Relaxed surfaces of PtSi (Pnma)

Miller indices refer to the conventional cell with roughly a = 5.6 Å, b = 3.6 Å, c = 5.9 Å. A slab's termination, or an adsorbate's site, needn't be the most stable one. Unless it was free, the lattice is the bulk crystal's, which may come from another functional.

A (011) slab with O added as an adsorbate (1 O, 24 Pt and 24 Si atoms), relaxed in r2SCAN with the first 24 atoms held:
49
Lattice="5.616 6.9595 0 -5.616 6.9595 0 0 0 22.4446" pbc="T T F"
Si 0.994 4.266 5.96
Si -3.802 7.746 5.96
Si 1.814 7.746 5.96
Si 0.994 11.226 5.96
Pt 0.003 2.196 6.868
Pt -2.811 5.676 6.868
Pt 2.805 5.676 6.868
Pt 0.003 9.156 6.868
Pt 0.045 6.296 7.049
Pt -2.853 9.776 7.049
Pt 2.763 9.776 7.049
Pt 0.045 13.256 7.049
Si -1.023 4.247 7.813
Si -1.785 7.726 7.813
Si 3.831 7.726 7.813
Si -1.023 11.206 7.813
Si 0.998 2.593 8.946
Si -3.806 6.072 8.946
Si 1.81 6.072 8.946
Si 0.998 9.552 8.946
Pt 0.039 0.517 9.799
Pt -2.847 3.997 9.799
Pt 2.769 3.997 9.799
Pt 0.039 7.477 9.799
Pt -0.055 4.571 10.014
Pt 2.836 8.041 10.027
Pt -2.79 8.052 10.029
Pt 0.003 11.524 10.033
Si -1.063 2.509 10.926
Si -1.766 6.025 10.914
Si 3.926 6.026 10.889
Si -1.084 9.487 10.896
Si 1.772 4.341 12.088
Si 0.983 7.838 12.079
Si 1.74 11.297 12.1
Si -4.751 7.83 12.284
Pt 2.831 9.301 12.72
Pt -0.079 5.799 12.809
Pt 0.013 2.981 12.922
Pt 2.787 6.403 12.884
Pt -2.809 9.222 12.898
Pt -0.082 12.697 12.858
Pt -2.85 6.382 12.996
Pt -0.049 9.828 12.991
Si -1.811 4.268 13.807
Si -1.839 11.231 13.827
Si -1.03 7.789 13.899
Si 4.278 6.508 14.894
O 3.736 4.938 15.346

A (011) slab with O added as an adsorbate (1 O, 24 Pt and 24 Si atoms), relaxed in r2SCAN with the first 24 atoms held:
49
Lattice="5.616 6.9595 0 -5.616 6.9595 0 0 0 22.4446" pbc="T T F"
Si 0.994 4.266 5.96
Si -3.802 7.746 5.96
Si 1.814 7.746 5.96
Si 0.994 11.226 5.96
Pt 0.003 2.196 6.868
Pt -2.811 5.676 6.868
Pt 2.805 5.676 6.868
Pt 0.003 9.156 6.868
Pt 0.045 6.296 7.049
Pt -2.853 9.776 7.049
Pt 2.763 9.776 7.049
Pt 0.045 13.256 7.049
Si -1.023 4.247 7.813
Si -1.785 7.726 7.813
Si 3.831 7.726 7.813
Si -1.023 11.206 7.813
Si 0.998 2.593 8.946
Si -3.806 6.072 8.946
Si 1.81 6.072 8.946
Si 0.998 9.552 8.946
Pt 0.039 0.517 9.799
Pt -2.847 3.997 9.799
Pt 2.769 3.997 9.799
Pt 0.039 7.477 9.799
Pt -0.033 4.567 10.025
Pt -2.779 8.047 10.019
Pt 2.843 8.061 10.01
Pt -0.028 11.524 10.046
Si -1.072 2.541 10.916
Si -1.739 6.011 10.913
Si 3.871 6.018 10.892
Si -1.084 9.491 10.92
Si 1.804 4.309 12.135
Si -4.616 7.802 12.116
Si 0.996 7.788 12.105
Si 1.772 11.279 12.111
Pt -0.055 5.722 12.836
Pt -2.768 9.21 12.83
Pt 2.825 9.227 12.823
Pt 2.815 6.37 12.948
Pt -0.064 12.708 12.873
Pt -0.031 2.901 13.005
Pt -2.818 6.353 12.988
Pt -0.023 9.836 13.005
Si -1.821 4.306 13.947
Si -1.01 7.77 13.869
Si 4.6 7.787 13.851
Si -1.762 11.25 14.021
O 3.429 4.413 15.492

A (011) slab (24 Pt and 24 Si atoms), relaxed in r2SCAN with the first 24 atoms held:
48
Lattice="5.616 6.9595 0 -5.616 6.9595 0 0 0 22.4446" pbc="T T F"
Si 0.994 4.266 5.96
Si -3.802 7.746 5.96
Si 1.814 7.746 5.96
Si 0.994 11.226 5.96
Pt 0.003 2.196 6.868
Pt -2.811 5.676 6.868
Pt 2.805 5.676 6.868
Pt 0.003 9.156 6.868
Pt 0.045 6.296 7.049
Pt -2.853 9.776 7.049
Pt 2.763 9.776 7.049
Pt 0.045 13.256 7.049
Si -1.023 4.247 7.813
Si -1.785 7.726 7.813
Si 3.831 7.726 7.813
Si -1.023 11.206 7.813
Si 0.998 2.593 8.946
Si -3.806 6.072 8.946
Si 1.81 6.072 8.946
Si 0.998 9.552 8.946
Pt 0.039 0.517 9.799
Pt -2.847 3.997 9.799
Pt 2.769 3.997 9.799
Pt 0.039 7.477 9.799
Pt -0.049 4.567 10.004
Pt 2.832 8.044 10.036
Pt -2.777 8.057 10.02
Pt -0.01 11.523 10.018
Si -1.056 2.506 10.925
Si -1.757 6.024 10.897
Si 3.896 6.013 10.915
Si -1.081 9.502 10.912
Si 1.829 4.354 12.103
Si 1.013 7.854 12.096
Si 1.796 11.286 12.085
Si -4.703 7.829 12.266
Pt -0.05 5.799 12.77
Pt 2.871 9.295 12.758
Pt -0.045 12.67 12.758
Pt 0.049 2.977 12.907
Pt 2.783 6.42 12.927
Pt -2.775 9.239 12.875
Pt -2.807 6.401 12.977
Pt -0.032 9.849 12.99
Si -1.765 4.286 13.797
Si -1.007 7.798 13.906
Si -1.809 11.267 13.986
Si 4.393 6.556 14.738
